Relaxed structures from a DFT study of OH adsorbed on bare Ti(0001)

They can include metastable forms and reference structures, such as a clean host or a free molecule. Learned potentials proposed many of the starting structures, and made any amorphous part.

A slab (HOTi64, net moment 3.3 μB), relaxed in r2SCAN+rVV10 with the first 32 atoms held:
66
Lattice="11.7103 0 0 -5.8552 10.1414 0 0 0 24" pbc="T T F"
Ti 0 1.69 5
Ti 2.928 1.69 5
Ti 5.855 1.69 5
Ti 8.783 1.69 5
Ti -1.464 4.226 5
Ti 1.464 4.226 5
Ti 4.391 4.226 5
Ti 7.319 4.226 5
Ti -2.928 6.761 5
Ti 0 6.761 5
Ti 2.928 6.761 5
Ti 5.855 6.761 5
Ti -4.391 9.296 5
Ti -1.464 9.296 5
Ti 1.464 9.296 5
Ti 4.391 9.296 5
Ti 1.464 0.845 7.313
Ti 4.391 0.845 7.313
Ti 7.319 0.845 7.313
Ti 10.246 0.845 7.313
Ti 0 3.381 7.313
Ti 2.928 3.381 7.313
Ti 5.855 3.381 7.313
Ti 8.783 3.381 7.313
Ti -1.464 5.916 7.313
Ti 1.464 5.916 7.313
Ti 4.391 5.916 7.313
Ti 7.319 5.916 7.313
Ti -2.928 8.451 7.313
Ti 0 8.451 7.313
Ti 2.928 8.451 7.313
Ti 5.855 8.451 7.313
Ti 4.419 4.249 9.72
Ti 1.448 4.252 9.72
Ti -0.008 6.732 9.74
Ti 5.871 6.737 9.738
Ti 1.499 9.282 9.737
Ti 4.367 9.28 9.738
Ti 2.931 1.645 9.76
Ti 0.065 1.671 9.8
Ti 5.797 1.669 9.801
Ti 8.787 1.699 9.788
Ti -1.492 4.197 9.769
Ti 7.35 4.192 9.771
Ti -2.923 6.764 9.75
Ti 2.929 6.763 9.785
Ti -4.393 9.339 9.801
Ti -1.457 9.34 9.802
Ti 7.274 0.824 11.945
Ti 10.297 0.823 11.944
Ti 0.001 3.402 11.939
Ti 2.93 3.415 11.878
Ti 5.857 3.399 11.943
Ti -1.458 5.899 11.943
Ti 7.317 5.897 11.941
Ti 0.044 8.417 11.893
Ti 5.817 8.416 11.896
Ti 8.785 3.363 12.014
Ti 1.469 5.92 11.961
Ti 4.391 5.921 11.958
Ti -2.926 8.436 11.999
Ti 2.93 8.47 11.984
Ti 1.56 0.866 12.16
Ti 4.298 0.867 12.161
H 2.926 2.044 13.075
O -2.925 9.953 13.077

A slab (HOTi64, net moment 12.5 μB), relaxed in rev-vdW-DF2 with the first 32 atoms held:
66
Lattice="11.6682 0 0 -5.8341 10.1049 0 0 0 23.9136" pbc="T T F"
Ti 0 1.684 4.982
Ti 2.917 1.684 4.982
Ti 5.834 1.684 4.982
Ti 8.751 1.684 4.982
Ti -1.459 4.211 4.982
Ti 1.459 4.211 4.982
Ti 4.375 4.211 4.982
Ti 7.293 4.211 4.982
Ti -2.917 6.737 4.982
Ti 0 6.737 4.982
Ti 2.917 6.737 4.982
Ti 5.834 6.737 4.982
Ti -4.375 9.262 4.982
Ti -1.459 9.262 4.982
Ti 1.459 9.262 4.982
Ti 4.375 9.262 4.982
Ti 1.459 0.842 7.287
Ti 4.375 0.842 7.287
Ti 7.293 0.842 7.287
Ti 10.209 0.842 7.287
Ti 0 3.369 7.287
Ti 2.918 3.369 7.287
Ti 5.834 3.369 7.287
Ti 8.751 3.369 7.287
Ti -1.459 5.895 7.287
Ti 1.459 5.895 7.287
Ti 4.375 5.895 7.287
Ti 7.293 5.895 7.287
Ti -2.917 8.421 7.287
Ti 0 8.421 7.287
Ti 2.918 8.421 7.287
Ti 5.834 8.421 7.287
Ti -0.011 1.671 9.723
Ti 2.885 1.681 9.662
Ti 5.822 1.721 9.68
Ti 8.757 1.681 9.663
Ti -1.486 4.235 9.664
Ti 1.464 4.236 9.662
Ti 4.391 4.202 9.677
Ti 7.254 4.202 9.68
Ti -2.923 6.717 9.663
Ti -0.02 6.748 9.694
Ti 2.897 6.719 9.662
Ti 5.82 6.766 9.662
Ti -4.402 9.277 9.722
Ti -1.445 9.279 9.663
Ti 1.424 9.275 9.663
Ti 4.383 9.279 9.723
Ti 4.367 0.848 11.82
Ti 7.3 0.846 11.82
Ti 0.002 3.423 11.794
Ti 2.917 3.358 11.816
Ti 8.752 3.36 11.821
Ti 1.45 5.899 11.85
Ti 4.384 5.9 11.817
Ti 7.283 5.899 11.82
Ti -2.865 8.391 11.793
Ti 2.871 8.392 11.793
Ti 1.492 0.857 11.901
Ti 10.177 0.861 11.9
Ti 5.832 3.369 11.876
Ti -1.456 5.894 11.858
Ti 0.002 8.419 11.857
Ti 5.838 8.384 11.902
O -0.001 0.001 13.103
H -0.002 0.003 14.079

A slab (HOTi64, net moment 4.2 μB), relaxed in vdW-DF2 with the first 32 atoms held:
66
Lattice="11.8977 0 0 -5.9488 10.3037 0 0 0 24.384" pbc="T T F"
Ti 0 1.717 5.08
Ti 2.975 1.717 5.08
Ti 5.949 1.717 5.08
Ti 8.924 1.717 5.08
Ti -1.487 4.294 5.08
Ti 1.487 4.294 5.08
Ti 4.461 4.294 5.08
Ti 7.436 4.294 5.08
Ti -2.975 6.869 5.08
Ti 0 6.869 5.08
Ti 2.975 6.869 5.08
Ti 5.949 6.869 5.08
Ti -4.461 9.445 5.08
Ti -1.487 9.445 5.08
Ti 1.487 9.445 5.08
Ti 4.461 9.445 5.08
Ti 1.487 0.859 7.43
Ti 4.461 0.859 7.43
Ti 7.436 0.859 7.43
Ti 10.41 0.859 7.43
Ti 0 3.435 7.43
Ti 2.975 3.435 7.43
Ti 5.949 3.435 7.43
Ti 8.924 3.435 7.43
Ti -1.487 6.011 7.43
Ti 1.487 6.011 7.43
Ti 4.461 6.011 7.43
Ti 7.436 6.011 7.43
Ti -2.975 8.586 7.43
Ti 0 8.586 7.43
Ti 2.975 8.586 7.43
Ti 5.949 8.586 7.43
Ti 2.949 1.714 9.849
Ti 5.938 6.894 9.849
Ti -0.008 1.701 9.917
Ti 5.94 1.746 9.868
Ti 8.929 1.714 9.85
Ti -1.511 4.314 9.853
Ti 1.495 4.315 9.851
Ti 4.475 4.286 9.866
Ti 7.407 4.286 9.868
Ti -2.978 6.85 9.852
Ti -0.014 6.877 9.879
Ti 2.959 6.851 9.851
Ti -4.485 9.458 9.916
Ti -1.473 9.459 9.852
Ti 1.458 9.456 9.853
Ti 4.472 9.46 9.917
Ti 2.973 3.419 12.05
Ti 0.004 3.492 12.029
Ti 4.474 6.019 12.05
Ti -2.918 8.554 12.028
Ti 2.927 8.554 12.029
Ti 1.533 0.878 12.138
Ti 4.45 0.863 12.053
Ti 7.451 0.862 12.054
Ti 10.37 0.882 12.137
Ti 5.949 3.435 12.096
Ti 8.928 3.42 12.054
Ti -1.48 6.01 12.085
Ti 1.48 6.015 12.078
Ti 7.426 6.018 12.053
Ti 5.955 8.537 12.139
Ti 0.004 8.581 12.084
O 0 0 13.365
H -0.001 0.001 14.337

A slab (HOTi64, net moment 4.5 μB), relaxed in RPBE with the first 32 atoms held:
66
Lattice="11.8731 0 0 -5.9366 10.2824 0 0 0 24.3336" pbc="T T F"
Ti 0 1.714 5.069
Ti 2.969 1.714 5.069
Ti 5.936 1.714 5.069
Ti 8.905 1.714 5.069
Ti -1.484 4.285 5.069
Ti 1.484 4.285 5.069
Ti 4.452 4.285 5.069
Ti 7.421 4.285 5.069
Ti -2.969 6.855 5.069
Ti 0 6.855 5.069
Ti 2.969 6.855 5.069
Ti 5.936 6.855 5.069
Ti -4.452 9.425 5.069
Ti -1.484 9.425 5.069
Ti 1.484 9.425 5.069
Ti 4.452 9.425 5.069
Ti 1.484 0.857 7.415
Ti 4.452 0.857 7.415
Ti 7.421 0.857 7.415
Ti 10.388 0.857 7.415
Ti 0 3.428 7.415
Ti 2.969 3.428 7.415
Ti 5.936 3.428 7.415
Ti 8.905 3.428 7.415
Ti -1.484 5.998 7.415
Ti 1.484 5.998 7.415
Ti 4.452 5.998 7.415
Ti 7.421 5.998 7.415
Ti -2.969 8.569 7.415
Ti 0 8.569 7.415
Ti 2.969 8.569 7.415
Ti 5.936 8.569 7.415
Ti 2.946 1.701 9.85
Ti 8.928 1.701 9.849
Ti -1.498 4.304 9.836
Ti 1.502 4.303 9.838
Ti -2.959 6.829 9.838
Ti 2.961 6.831 9.838
Ti 5.937 6.882 9.85
Ti -1.457 9.432 9.838
Ti 1.46 9.429 9.836
Ti -0.001 1.692 9.895
Ti 5.936 1.736 9.871
Ti 4.472 4.274 9.871
Ti 7.402 4.273 9.871
Ti -0.002 6.856 9.871
Ti -4.473 9.437 9.895
Ti 4.472 9.438 9.895
Ti 4.436 0.854 12.049
Ti 7.44 0.852 12.045
Ti 2.961 3.413 12.049
Ti 8.919 3.413 12.046
Ti 0.002 3.478 12.01
Ti 4.462 6.013 12.049
Ti 7.415 6.014 12.049
Ti -2.923 8.543 12.006
Ti 2.926 8.543 12.009
Ti 1.505 0.868 12.125
Ti 10.371 0.868 12.126
Ti 5.938 3.427 12.103
Ti -1.482 5.996 12.069
Ti 1.486 5.998 12.066
Ti 5.938 8.546 12.126
Ti 0.003 8.569 12.068
O 0.001 0 13.357
H 0.001 0.001 14.328

A slab (HOTi64, net moment 10.9 μB), relaxed in rev-vdW-DF2 with the first 32 atoms held:
66
Lattice="11.6682 0 0 -5.8341 10.1049 0 0 0 23.9136" pbc="T T F"
Ti 0 1.684 4.982
Ti 2.917 1.684 4.982
Ti 5.834 1.684 4.982
Ti 8.751 1.684 4.982
Ti -1.459 4.211 4.982
Ti 1.459 4.211 4.982
Ti 4.375 4.211 4.982
Ti 7.293 4.211 4.982
Ti -2.917 6.737 4.982
Ti 0 6.737 4.982
Ti 2.917 6.737 4.982
Ti 5.834 6.737 4.982
Ti -4.375 9.262 4.982
Ti -1.459 9.262 4.982
Ti 1.459 9.262 4.982
Ti 4.375 9.262 4.982
Ti 1.459 0.842 7.287
Ti 4.375 0.842 7.287
Ti 7.293 0.842 7.287
Ti 10.209 0.842 7.287
Ti 0 3.369 7.287
Ti 2.918 3.369 7.287
Ti 5.834 3.369 7.287
Ti 8.751 3.369 7.287
Ti -1.459 5.895 7.287
Ti 1.459 5.895 7.287
Ti 4.375 5.895 7.287
Ti 7.293 5.895 7.287
Ti -2.917 8.421 7.287
Ti 0 8.421 7.287
Ti 2.918 8.421 7.287
Ti 5.834 8.421 7.287
Ti -1.512 4.163 9.648
Ti 1.384 4.281 9.638
Ti 4.44 4.282 9.633
Ti 1.48 9.24 9.644
Ti 4.337 9.239 9.649
Ti 2.91 1.63 9.684
Ti 0.072 1.705 9.738
Ti 5.742 1.712 9.739
Ti 8.748 1.711 9.663
Ti 7.322 4.154 9.65
Ti -2.922 6.717 9.657
Ti -0.026 6.743 9.666
Ti 2.901 6.718 9.701
Ti 5.842 6.751 9.663
Ti -4.423 9.325 9.724
Ti -1.42 9.328 9.726
Ti 2.924 3.418 11.701
Ti 7.278 0.808 11.783
Ti 10.226 0.807 11.793
Ti -0.009 3.438 11.841
Ti -1.437 5.841 11.805
Ti 7.272 5.844 11.794
Ti 0.061 8.408 11.813
Ti 5.779 8.414 11.812
Ti 8.75 3.337 11.864
Ti 5.835 3.441 11.852
Ti 1.454 5.926 11.879
Ti 4.377 5.932 11.863
Ti -2.915 8.395 11.856
Ti 2.914 8.426 11.868
Ti 1.535 0.87 12.079
Ti 4.304 0.866 12.082
H 2.923 2.079 12.95
O -2.917 9.916 12.957

A slab (HOTi64, net moment 3.6 μB), relaxed in vdW-DF2 with the first 32 atoms held:
66
Lattice="11.8977 0 0 -5.9488 10.3037 0 0 0 24.384" pbc="T T F"
Ti 0 1.717 5.08
Ti 2.975 1.717 5.08
Ti 5.949 1.717 5.08
Ti 8.924 1.717 5.08
Ti -1.487 4.294 5.08
Ti 1.487 4.294 5.08
Ti 4.461 4.294 5.08
Ti 7.436 4.294 5.08
Ti -2.975 6.869 5.08
Ti 0 6.869 5.08
Ti 2.975 6.869 5.08
Ti 5.949 6.869 5.08
Ti -4.461 9.445 5.08
Ti -1.487 9.445 5.08
Ti 1.487 9.445 5.08
Ti 4.461 9.445 5.08
Ti 1.487 0.859 7.43
Ti 4.461 0.859 7.43
Ti 7.436 0.859 7.43
Ti 10.41 0.859 7.43
Ti 0 3.435 7.43
Ti 2.975 3.435 7.43
Ti 5.949 3.435 7.43
Ti 8.924 3.435 7.43
Ti -1.487 6.011 7.43
Ti 1.487 6.011 7.43
Ti 4.461 6.011 7.43
Ti 7.436 6.011 7.43
Ti -2.975 8.586 7.43
Ti 0 8.586 7.43
Ti 2.975 8.586 7.43
Ti 5.949 8.586 7.43
Ti 7.465 4.249 9.835
Ti -1.534 4.255 9.834
Ti 1.425 4.351 9.829
Ti 4.516 4.354 9.824
Ti -2.979 6.851 9.843
Ti 1.509 9.428 9.833
Ti 4.426 9.426 9.837
Ti 0.064 1.728 9.927
Ti 2.97 1.679 9.876
Ti 5.867 1.732 9.93
Ti 8.921 1.738 9.862
Ti -0.024 6.871 9.857
Ti 2.962 6.853 9.885
Ti 5.959 6.877 9.855
Ti -4.498 9.501 9.912
Ti -1.46 9.502 9.913
Ti 7.417 0.821 12.032
Ti 10.435 0.821 12.039
Ti 2.983 3.494 11.959
Ti -1.473 5.962 12.041
Ti 7.426 5.964 12.033
Ti 0.063 8.576 12.041
Ti 5.894 8.58 12.041
Ti 8.924 3.412 12.086
Ti -0.016 3.499 12.062
Ti 5.962 3.502 12.069
Ti 1.486 6.037 12.101
Ti 4.462 6.042 12.089
Ti -2.972 8.546 12.102
Ti 2.974 8.59 12.092
Ti 1.562 0.886 12.314
Ti 4.394 0.882 12.319
H 2.982 2.118 13.189
O -2.974 10.104 13.201

A slab (HOTi64, net moment 4.6 μB), relaxed in RPBE with the first 32 atoms held:
66
Lattice="11.8731 0 0 -5.9366 10.2824 0 0 0 24.3336" pbc="T T F"
Ti 0 1.714 5.069
Ti 2.969 1.714 5.069
Ti 5.936 1.714 5.069
Ti 8.905 1.714 5.069
Ti -1.484 4.285 5.069
Ti 1.484 4.285 5.069
Ti 4.452 4.285 5.069
Ti 7.421 4.285 5.069
Ti -2.969 6.855 5.069
Ti 0 6.855 5.069
Ti 2.969 6.855 5.069
Ti 5.936 6.855 5.069
Ti -4.452 9.425 5.069
Ti -1.484 9.425 5.069
Ti 1.484 9.425 5.069
Ti 4.452 9.425 5.069
Ti 1.484 0.857 7.415
Ti 4.452 0.857 7.415
Ti 7.421 0.857 7.415
Ti 10.388 0.857 7.415
Ti 0 3.428 7.415
Ti 2.969 3.428 7.415
Ti 5.936 3.428 7.415
Ti 8.905 3.428 7.415
Ti -1.484 5.998 7.415
Ti 1.484 5.998 7.415
Ti 4.452 5.998 7.415
Ti 7.421 5.998 7.415
Ti -2.969 8.569 7.415
Ti 0 8.569 7.415
Ti 2.969 8.569 7.415
Ti 5.936 8.569 7.415
Ti 7.452 4.249 9.846
Ti -1.518 4.252 9.847
Ti 1.447 4.327 9.816
Ti 4.492 4.326 9.816
Ti -0.007 6.834 9.836
Ti 5.944 6.838 9.836
Ti -2.967 6.858 9.843
Ti 1.516 9.415 9.828
Ti 4.425 9.413 9.828
Ti 0.068 1.708 9.895
Ti 2.967 1.666 9.85
Ti 5.868 1.707 9.895
Ti 8.905 1.737 9.874
Ti 2.967 6.849 9.874
Ti -4.466 9.471 9.894
Ti -1.47 9.472 9.894
Ti 7.378 0.835 12.037
Ti 10.434 0.834 12.035
Ti -0.006 3.458 12.044
Ti 2.971 3.459 11.96
Ti 5.944 3.458 12.048
Ti -1.475 5.975 12.037
Ti 7.417 5.973 12.035
Ti 0.054 8.539 12.004
Ti 5.888 8.54 12.008
Ti 8.905 3.419 12.102
Ti 1.491 6.01 12.07
Ti 4.449 6.012 12.07
Ti -2.967 8.557 12.115
Ti 2.971 8.582 12.077
Ti 1.579 0.882 12.274
Ti 4.358 0.884 12.274
H 2.968 2.08 13.177
O -2.966 10.097 13.197
